Relaxed surfaces of Te3Sb2 (P-3c1)

Miller indices refer to the conventional cell with roughly a = 11.3 Å, c = 21.7 Å. A slab's termination, or an adsorbate's site, needn't be the most stable one. Unless it was free, the lattice is the bulk crystal's, which may come from another functional.

A (0001) slab (28 Sb and 42 Te atoms), relaxed in r2SCAN+rVV10:
70
Lattice="11.2809 0 0 -5.6405 9.7696 0 0 0 32.5909" pbc="T T F"
Te 6.442 0.933 7.158
Te -0.796 2.322 7.159
Te 3.228 3.724 7.158
Te 7.252 5.112 7.158
Te 0 6.513 7.161
Te 4.027 7.919 7.159
Te -3.231 9.298 7.159
Sb 5.64 3.257 8.826
Sb 8.856 0.456 8.858
Sb 1.607 1.872 8.858
Sb -1.599 4.646 8.86
Sb 2.416 6.061 8.86
Sb 6.458 7.442 8.858
Sb -0.817 8.831 8.86
Te 0.821 4.196 10.835
Te -2.417 6.96 10.835
Te 1.596 8.383 10.835
Te 0 0 10.857
Te 4.024 1.398 10.864
Te 8.058 2.786 10.864
Te 4.839 5.585 10.864
Sb -0.807 2.338 12.819
Sb 4.019 7.902 12.819
Sb -3.212 9.299 12.819
Sb 6.445 0.939 12.857
Sb 3.232 3.719 12.857
Sb 7.245 5.111 12.857
Sb 0 6.513 12.891
Te 8.876 0.507 14.519
Te 1.642 1.829 14.519
Te 6.404 7.433 14.519
Te 5.64 3.257 14.58
Te -1.595 4.66 14.573
Te 2.402 6.059 14.573
Te -0.808 8.821 14.573
Te 4.833 0.949 18.018
Te 8.043 3.711 18.018
Te 4.046 5.11 18.018
Te 0 6.513 18.011
Te 0.763 2.336 18.071
Te -3.999 7.94 18.071
Te 3.235 9.263 18.071
Sb 5.64 3.257 19.7
Sb 1.605 4.658 19.734
Sb -2.409 6.051 19.734
Sb 0.804 8.83 19.734
Sb 2.428 0.471 19.772
Sb 9.659 1.868 19.772
Sb 4.834 7.431 19.772
Te 0 0 21.734
Te -0.802 4.184 21.727
Te 2.418 6.983 21.727
Te -1.616 8.372 21.727
Te 7.236 1.387 21.756
Te 3.223 2.809 21.756
Te 6.462 5.574 21.756
Sb 4.824 0.938 23.731
Sb 0.818 2.328 23.733
Sb 8.057 3.708 23.731
Sb 4.041 5.123 23.731
Sb -4.033 7.898 23.733
Sb 3.216 9.314 23.733
Sb 0 6.513 23.765
Te 2.409 0.472 25.432
Te 9.668 1.851 25.432
Te 5.64 3.257 25.43
Te 1.611 4.657 25.433
Te -2.413 6.046 25.433
Te 4.844 7.447 25.432
Te 0.802 8.836 25.433
